Relaxed structures: Pnma NdScO3(100) on Amm2 BaTiO3(010)

1 cell of NdScO3(100) on 2 of BaTiO3(010), with [001] along [001]; the film is strained by +2.0% and −0.8% in the plane and −0.8% along its normal. The learned potential PET-MAD placed the film on the substrate, for up to three pairs of terminations. DFT then relaxed up to 6 Å on each side of the interface, with the rest of the substrate held and the rest of the film rigid, and the same atoms of each slab alone.

The interface (14 Ba, 14 Nd, 84 O, 14 Sc and 14 Ti atoms), relaxed in r2SCAN+rVV10:
140
Lattice="0 5.6833 0 -7.9432 0 0 0 0 53.76" pbc="T T F"
O -5.959 1.417 7.28
O -1.988 1.417 7.28
Ba -7.94 0.006 8.339
Ba -3.968 0.006 8.339
O -3.977 3.015 8.437
O -0.005 3.015 8.437
Ti -5.948 2.628 8.522
Ti -1.976 2.628 8.522
O -5.961 4.432 9.823
O -1.989 4.432 9.823
O -5.957 1.513 9.943
O -1.985 1.513 9.943
O -3.975 0.065 11.272
O -0.003 0.065 11.272
Ba -7.94 2.854 11.322
Ba -3.969 2.854 11.322
Ti -5.951 5.599 11.269
Ti -1.98 5.599 11.269
O -5.957 1.513 12.732
O -1.986 1.513 12.732
O -5.957 4.354 12.686
O -1.986 4.354 12.686
Ba -3.972 0.007 14.126
Ba 0 0.007 14.126
Ti -5.957 2.783 14.126
Ti -1.986 2.783 14.126
O -3.972 2.919 14.126
O 0 2.919 14.126
O -5.957 1.513 15.52
O -1.986 1.513 15.52
O -5.957 4.354 15.566
O -1.986 4.354 15.566
O -3.972 0.078 16.96
O 0 0.078 16.96
Ba -3.972 2.849 16.96
Ba 0 2.849 16.96
Ti -5.957 5.625 16.96
Ti -1.986 5.625 16.96
O -5.957 1.513 18.401
O -1.986 1.513 18.401
O -5.957 4.354 18.354
O -1.986 4.354 18.354
Ba -3.972 0.007 19.795
Ba 0 0.007 19.795
Ti -5.957 2.783 19.795
Ti -1.986 2.783 19.795
O -3.972 2.919 19.795
O 0 2.919 19.795
O -5.948 1.514 21.181
O -1.985 1.514 21.18
O -5.956 4.36 21.246
O -1.972 4.358 21.244
O -3.939 0.05 22.631
O -7.914 0.092 22.625
Ba -3.984 2.863 22.628
Ba -0.012 2.856 22.62
Ti -6.018 5.648 22.636
Ti -2.029 5.644 22.632
O -5.921 1.51 24.029
O -2.002 1.521 24.03
O -1.931 4.372 24.047
O -5.996 4.361 24.052
Ba -3.982 0.019 25.386
Ba -0.011 0.01 25.471
O -7.929 2.756 25.494
Ti -6.014 2.811 25.471
Ti -1.989 2.806 25.471
O -3.947 3.068 25.507
O -5.702 1.493 26.749
O -2.226 1.477 26.745
O -6.163 4.111 27.022
O -1.761 4.098 27.029
Nd -3.971 2.911 28.028
O -7.939 0.66 28.233
Sc -5.986 0.102 28.317
Sc -1.952 0.097 28.319
Nd 0.001 2.966 28.426
O -3.968 5.228 28.449
O -5.47 1.758 29.469
O -2.464 1.758 29.463
O -6.405 4.584 29.944
O -1.528 4.582 29.947
Nd -3.973 0.176 30.847
O -7.937 2.314 30.85
Sc -5.96 2.925 31.125
Sc -1.974 2.918 31.123
O -3.965 3.548 31.331
Nd -7.942 0.03 31.378
O -5.522 1.236 32.276
O -2.418 1.218 32.264
O -1.572 4.038 32.856
O -6.343 4.085 32.85
Nd -3.963 2.882 33.695
O -0.024 0.653 33.757
Sc -5.954 0.089 33.986
Sc -1.984 0.089 33.986
O -3.944 5.213 34.217
Nd -0.003 2.979 34.273
O -5.563 1.779 35.117
O -2.389 1.827 35.111
O -1.594 4.621 35.728
O -6.366 4.667 35.734
Nd -3.974 0.141 36.574
O -7.915 2.373 36.628
Sc -5.953 2.933 36.857
Sc -1.982 2.932 36.859
Nd -7.935 0.04 37.148
O -3.995 3.495 37.089
O -5.543 1.195 37.989
O -2.375 1.244 37.996
O -1.572 4.038 38.604
O -6.343 4.085 38.599
Nd -3.963 2.882 39.444
O -0.024 0.653 39.505
Sc -5.954 0.089 39.734
Sc -1.984 0.089 39.735
Nd -0.003 2.979 40.022
O -3.944 5.213 39.965
O -5.563 1.779 40.865
O -2.389 1.827 40.859
O -1.594 4.621 41.477
O -6.366 4.667 41.482
Nd -3.983 0.132 42.334
O -0.006 2.391 42.511
Sc -5.954 2.962 42.647
Sc -2.009 2.96 42.648
O -3.984 3.497 42.848
Nd -0.012 5.677 42.946
O -5.578 1.215 43.754
O -2.382 1.208 43.753
O -6.35 4.137 44.367
O -1.613 4.134 44.373
O -0.01 0.483 45.421
Nd -3.981 2.981 45.37
Sc -5.871 0.267 45.48
Sc -2.093 0.264 45.482
Nd -0.009 2.831 45.712
O -3.982 5.258 45.827
O -2.114 2.049 46.421
O -5.85 2.051 46.42

The strained slab of Pnma NdScO3(100) alone (14 Nd, 42 O and 14 Sc atoms), relaxed in r2SCAN+rVV10:
70
Lattice="0 5.6833 0 -7.9432 0 0 0 0 33.6" pbc="T T F"
O -6.092 3.816 7.33
O -1.84 3.815 7.331
O -7.938 0.663 7.887
Nd -3.966 3.078 8.062
Sc -6.064 5.605 8.224
Sc -1.868 5.604 8.227
O -3.967 5.359 8.331
Nd -7.937 2.891 8.396
O -5.525 1.73 9.339
O -2.407 1.726 9.336
O -6.384 4.672 9.959
O -1.547 4.668 9.961
Nd -3.971 0.224 10.718
O -7.935 2.323 10.821
Sc -5.958 2.92 11.04
Sc -1.973 2.912 11.039
O -3.964 3.544 11.154
Nd -7.94 0.042 11.374
O -5.506 1.267 12.22
O -2.432 1.25 12.21
O -1.571 4.044 12.792
O -6.342 4.091 12.787
Nd -3.962 2.888 13.632
O -0.022 0.659 13.693
Sc -5.952 0.095 13.922
Sc -1.982 0.095 13.923
Nd -0.001 2.985 14.21
O -3.943 5.219 14.153
O -2.388 1.833 15.047
O -5.562 1.785 15.053
O -1.593 4.627 15.665
O -6.364 4.673 15.67
Nd -3.972 0.148 16.51
O -7.914 2.379 16.565
Sc -5.952 2.939 16.794
Sc -1.981 2.939 16.795
O -3.994 3.502 17.025
Nd -7.934 0.046 17.085
O -5.542 1.201 17.925
O -2.373 1.25 17.932
O -1.571 4.044 18.541
O -6.342 4.091 18.535
O -0.022 0.659 19.442
Nd -3.962 2.888 19.38
Sc -5.952 0.095 19.671
Sc -1.982 0.095 19.671
O -3.943 5.219 19.902
Nd -0.001 2.985 19.958
O -5.562 1.785 20.801
O -2.388 1.833 20.796
O -1.593 4.627 21.413
O -6.364 4.673 21.418
Nd -3.981 0.138 22.271
O -0.005 2.397 22.447
Sc -5.952 2.969 22.584
Sc -2.007 2.966 22.584
O -3.982 3.503 22.784
Nd -0.01 0 22.882
O -5.577 1.221 23.69
O -2.38 1.215 23.689
O -6.348 4.143 24.303
O -1.611 4.14 24.309
Nd -3.979 2.987 25.306
Sc -5.869 0.273 25.416
Sc -2.092 0.27 25.418
O -0.008 0.489 25.357
Nd -0.008 2.837 25.648
O -3.98 5.264 25.764
O -5.848 2.057 26.356
O -2.113 2.055 26.357
